Relaxed crystal structures

TlPaOBr4 (C2/m), relaxed in r2SCAN+rVV10:
{"group": "C2/m", "cell": {"a": 13.425, "b": 4.152, "c": 8.001, "beta": 107.54}, "sites": [["Tl", "2a", 0, 0, 0], ["Pa", "2d", 0, 0.5, 0.5], ["O", "2c", 0, 0, 0.5], ["Br", "4i", 0.3514, 0, 0.1743], ["Br", "4i", 0.3533, 0, 0.6785]]}

PaO2Br (Cmcm), relaxed in r2SCAN+rVV10:
{"group": "Cmcm", "cell": {"a": 4.17, "b": 20.264, "c": 4.041}, "sites": [["Pa", "4c", 0, 0.0783, 0.25], ["O", "4c", 0, 0.5787, 0.25], ["O", "4c", 0, 0.9643, 0.25], ["Br", "4c", 0, 0.8138, 0.25]]}

LiPaO3 (R3c), relaxed in r2SCAN+rVV10:
{"group": "R3c", "cell": {"a": 5.444, "c": 15.185}, "sites": [["Li", "6a", 0, 0, 0.283], ["Pa", "6a", 0, 0, 0.011], ["O", "18b", 0.0213, 0.3465, 0.0891]]}

Pb2PaO4Cl (P4/mmm), relaxed in r2SCAN+rVV10:
{"group": "P4/mmm", "cell": {"a": 3.861, "c": 9.091}, "sites": [["Pa", "1a", 0, 0, 0], ["Pb", "2h", 0.5, 0.5, 0.2951], ["O", "4i", 0, 0.5, 0.1397], ["Cl", "1b", 0, 0, 0.5]]}

K2PaNbO6 (Fm-3m), relaxed in r2SCAN+rVV10:
{"group": "Fm-3m", "cell": {"a": 8.334}, "sites": [["K", "8c", 0.25, 0.25, 0.25], ["Pa", "4a", 0, 0, 0], ["Nb", "4b", 0.5, 0.5, 0.5], ["O", "24e", 0.2609, 0, 0]]}

LaPaO4 (R-3m), relaxed in r2SCAN+rVV10:
{"group": "R-3m", "cell": {"a": 3.924, "c": 18.962}, "sites": [["Pa", "3a", 0, 0, 0], ["La", "3b", 0, 0, 0.5], ["O", "6c", 0, 0, 0.1146], ["O", "6c", 0, 0, 0.3657]]}

BiPaO4 (R-3m), relaxed in r2SCAN+rVV10:
{"group": "R-3m", "cell": {"a": 3.888, "c": 18.831}, "sites": [["Pa", "3a", 0, 0, 0], ["Bi", "3b", 0, 0, 0.5], ["O", "6c", 0, 0, 0.1162], ["O", "6c", 0, 0, 0.3668]]}

K2PaSbO6 (Fm-3m), relaxed in r2SCAN+rVV10:
{"group": "Fm-3m", "cell": {"a": 8.31}, "sites": [["K", "8c", 0.25, 0.25, 0.25], ["Pa", "4a", 0, 0, 0], ["Sb", "4b", 0.5, 0.5, 0.5], ["O", "24e", 0.2603, 0, 0]]}

KSbO3 (Pm-3m), relaxed in r2SCAN+rVV10:
{"group": "Pm-3m", "cell": {"a": 3.957}, "sites": [["K", "1b", 0.5, 0.5, 0.5], ["Sb", "1a", 0, 0, 0], ["O", "3d", 0.5, 0, 0]]}

TlPaOCl4 (C2/m), relaxed in r2SCAN+rVV10:
{"group": "C2/m", "cell": {"a": 12.092, "b": 4.158, "c": 7.753, "beta": 109}, "sites": [["Tl", "2a", 0, 0, 0], ["Pa", "2d", 0, 0.5, 0.5], ["O", "2c", 0, 0, 0.5], ["Cl", "4i", 0.3462, 0, 0.1735], ["Cl", "4i", 0.3495, 0, 0.6758]]}
